Relaxed surfaces of Hf4N5 (I4/m)

Miller indices refer to the conventional cell with roughly a = 7.2 Å, c = 4.4 Å. A slab's termination, or an adsorbate's site, needn't be the most stable one. Unless it was free, the lattice is the bulk crystal's, which may come from another functional.

A (130) slab (16 Hf and 20 N atoms), relaxed in r2SCAN:
36
Lattice="4.4141 0 0 2.207 11.3096 0 0 0 22.0599" pbc="T T F"
N 4.414 2.24 7.412
N 4.414 6.56 7.639
Hf 2.207 6.933 7.604
N 2.207 0.152 7.7
N 2.207 4.459 7.687
N 2.207 9.022 7.748
Hf 2.207 11.176 7.655
Hf 2.207 2.251 7.817
Hf 4.414 4.454 7.808
N 2.207 6.769 9.666
N 2.207 11.169 9.723
Hf 2.207 8.985 9.795
Hf 4.414 11.288 9.842
N 2.207 2.254 9.907
N 4.414 4.611 9.895
Hf 2.207 4.495 9.971
Hf 4.414 6.849 9.985
N 4.414 9.034 10.082
N 2.207 0.013 11.978
Hf 2.207 2.198 12.074
Hf 4.414 4.553 12.089
N 2.207 4.436 12.165
N 4.414 6.794 12.153
Hf 4.414 9.07 12.218
Hf 4.414 0.063 12.265
N 2.207 9.188 12.337
N 4.414 2.279 12.394
Hf 4.414 6.797 14.243
N 4.414 0.026 14.311
Hf 2.207 4.593 14.252
N 2.207 2.487 14.421
N 4.414 4.589 14.373
N 4.414 8.896 14.36
Hf 2.207 9.181 14.405
Hf 4.414 2.115 14.456
N 2.207 6.807 14.648

A (130) slab with O added as an adsorbate (32 Hf, 40 N and 1 O atoms), relaxed in r2SCAN with the first 36 atoms held:
73
Lattice="8.8281 0 0 2.207 11.3096 0 0 0 22.0599" pbc="T T F"
N 4.414 2.24 6.162
N 8.828 2.24 6.162
N 2.207 4.459 6.437
N 6.621 4.459 6.437
N 4.414 6.56 6.389
N 8.828 6.56 6.389
Hf 2.207 6.933 6.354
Hf 6.621 6.933 6.354
Hf 2.207 11.176 6.405
Hf 6.621 11.176 6.405
N 2.207 0.152 6.45
N 6.621 0.152 6.45
N 2.207 9.022 6.498
N 6.621 9.022 6.498
Hf 2.207 2.251 6.567
Hf 6.621 2.251 6.567
Hf 4.414 4.454 6.558
Hf 8.828 4.454 6.558
N 2.207 6.769 8.416
N 6.621 6.769 8.416
Hf 2.207 8.985 8.545
Hf 6.621 8.985 8.545
N 2.207 11.169 8.473
N 6.621 11.169 8.473
N 4.414 4.611 8.645
N 8.828 4.611 8.645
Hf 4.414 11.288 8.592
Hf 8.828 11.288 8.592
N 2.207 2.254 8.657
N 6.621 2.254 8.657
Hf 2.207 4.495 8.721
Hf 6.621 4.495 8.721
Hf 4.414 6.849 8.735
Hf 8.828 6.849 8.735
N 4.414 9.034 8.832
N 8.828 9.034 8.832
N 2.209 0.012 10.716
N 6.6 0.024 10.732
Hf 4.379 4.497 10.845
Hf 8.877 4.535 10.838
Hf 2.217 2.207 10.924
Hf 6.568 2.208 10.854
N 2.223 4.387 10.89
N 6.635 4.438 10.912
N 4.397 6.823 10.867
N 8.892 6.77 10.913
Hf 8.801 0.067 10.983
Hf 8.823 9.029 10.986
Hf 4.426 9.06 10.982
Hf 4.411 0.073 11.143
N 8.772 2.256 11.109
N 2.208 9.21 11.084
N 6.631 9.185 11.11
N 4.404 2.263 11.191
N 4.47 4.686 12.949
N 8.782 0.005 13.03
N 2.033 2.361 12.98
Hf 6.653 4.641 12.984
Hf 8.995 6.723 13.02
Hf 4.387 6.787 12.982
N 8.857 8.841 13.104
N 4.393 8.899 13.083
N 6.623 11.294 13.15
Hf 8.783 2.128 13.179
N 6.576 2.529 13.184
N 8.864 4.545 13.165
Hf 6.648 9.1 13.197
Hf 2.216 9.247 13.162
Hf 4.415 2.144 13.448
N 6.614 6.823 13.408
Hf 2.382 4.376 13.474
N 2.25 6.713 13.483
O 3.468 3.312 14.82

A (130) slab with O added as an adsorbate (32 Hf, 40 N and 1 O atoms), relaxed in r2SCAN with the first 36 atoms held:
73
Lattice="8.8281 0 0 2.207 11.3096 0 0 0 22.0599" pbc="T T F"
N 4.414 2.24 6.162
N 8.828 2.24 6.162
N 2.207 4.459 6.437
N 6.621 4.459 6.437
N 4.414 6.56 6.389
N 8.828 6.56 6.389
Hf 2.207 6.933 6.354
Hf 6.621 6.933 6.354
Hf 2.207 11.176 6.405
Hf 6.621 11.176 6.405
N 2.207 0.152 6.45
N 6.621 0.152 6.45
N 2.207 9.022 6.498
N 6.621 9.022 6.498
Hf 2.207 2.251 6.567
Hf 6.621 2.251 6.567
Hf 4.414 4.454 6.558
Hf 8.828 4.454 6.558
N 2.207 6.769 8.416
N 6.621 6.769 8.416
Hf 2.207 8.985 8.545
Hf 6.621 8.985 8.545
N 2.207 11.169 8.473
N 6.621 11.169 8.473
N 4.414 4.611 8.645
N 8.828 4.611 8.645
Hf 4.414 11.288 8.592
Hf 8.828 11.288 8.592
N 2.207 2.254 8.657
N 6.621 2.254 8.657
Hf 2.207 4.495 8.721
Hf 6.621 4.495 8.721
Hf 4.414 6.849 8.735
Hf 8.828 6.849 8.735
N 4.414 9.034 8.832
N 8.828 9.034 8.832
N 2.213 0.021 10.72
N 6.615 0.018 10.724
Hf 4.416 4.439 10.839
Hf 8.826 4.508 10.831
Hf 2.261 2.192 10.915
Hf 6.568 2.191 10.914
N 2.205 4.423 10.901
N 6.623 4.423 10.903
N 4.418 6.81 10.875
N 8.824 6.782 10.889
Hf 8.827 0.069 11.007
N 4.414 2.27 11.024
Hf 4.436 9.056 10.975
Hf 8.806 9.059 10.976
Hf 4.415 0.101 11.128
N 8.828 2.249 11.148
N 2.206 9.204 11.069
N 6.623 9.192 11.069
N 0.001 0.003 13.036
Hf 2.215 4.573 13.013
N 4.413 4.61 13.049
Hf 6.613 4.571 13.016
Hf 4.414 6.771 12.979
Hf 8.828 6.772 12.996
N 2.151 2.498 13.101
N 6.678 2.494 13.103
N 8.83 4.592 13.083
N 4.405 8.871 13.071
N 8.837 8.87 13.073
Hf 2.208 9.171 13.144
N 6.62 11.212 13.114
Hf 8.828 2.097 13.218
Hf 6.621 9.163 13.187
N 2.205 6.798 13.377
N 6.623 6.778 13.395
Hf 4.415 2.067 13.639
O 4.416 2.28 15.41

A (130) slab (32 Hf and 40 N atoms), relaxed in r2SCAN with the first 36 atoms held:
72
Lattice="8.8281 0 0 2.207 11.3096 0 0 0 22.0599" pbc="T T F"
N 4.414 2.24 6.162
N 8.828 2.24 6.162
N 2.207 4.459 6.437
N 6.621 4.459 6.437
N 4.414 6.56 6.389
N 8.828 6.56 6.389
Hf 2.207 6.933 6.354
Hf 6.621 6.933 6.354
Hf 2.207 11.176 6.405
Hf 6.621 11.176 6.405
N 2.207 0.152 6.45
N 6.621 0.152 6.45
N 2.207 9.022 6.498
N 6.621 9.022 6.498
Hf 2.207 2.251 6.567
Hf 6.621 2.251 6.567
Hf 4.414 4.454 6.558
Hf 8.828 4.454 6.558
N 2.207 6.769 8.416
N 6.621 6.769 8.416
Hf 2.207 8.985 8.545
Hf 6.621 8.985 8.545
N 2.207 11.169 8.473
N 6.621 11.169 8.473
N 4.414 4.611 8.645
N 8.828 4.611 8.645
Hf 4.414 11.288 8.592
Hf 8.828 11.288 8.592
N 2.207 2.254 8.657
N 6.621 2.254 8.657
Hf 2.207 4.495 8.721
Hf 6.621 4.495 8.721
Hf 4.414 6.849 8.735
Hf 8.828 6.849 8.735
N 4.414 9.034 8.832
N 8.828 9.034 8.832
N 2.207 0.014 10.726
N 6.622 0.014 10.726
Hf 2.207 2.202 10.825
Hf 6.62 2.201 10.826
Hf 4.415 4.55 10.842
Hf 8.828 4.55 10.841
N 2.207 4.444 10.911
N 6.621 4.444 10.912
N 4.415 6.8 10.905
N 8.829 6.8 10.905
Hf 4.414 0.068 11.013
Hf 8.828 0.069 11.013
Hf 4.414 9.069 10.967
Hf 8.829 9.069 10.967
N 4.414 2.282 11.144
N 8.828 2.282 11.144
N 2.208 9.195 11.087
N 6.622 9.193 11.086
Hf 2.208 4.596 13.003
Hf 6.622 4.597 13.003
Hf 4.416 6.801 12.992
Hf 8.832 6.801 12.992
N 4.412 0.028 13.06
N 8.828 0.029 13.06
N 4.414 4.593 13.118
N 8.828 4.593 13.117
N 4.412 8.9 13.111
N 8.826 8.9 13.111
Hf 4.413 2.114 13.206
Hf 8.828 2.117 13.205
N 2.206 2.49 13.17
N 6.621 2.491 13.17
Hf 2.209 9.187 13.155
Hf 6.622 9.183 13.154
N 2.205 6.807 13.399
N 6.62 6.808 13.399
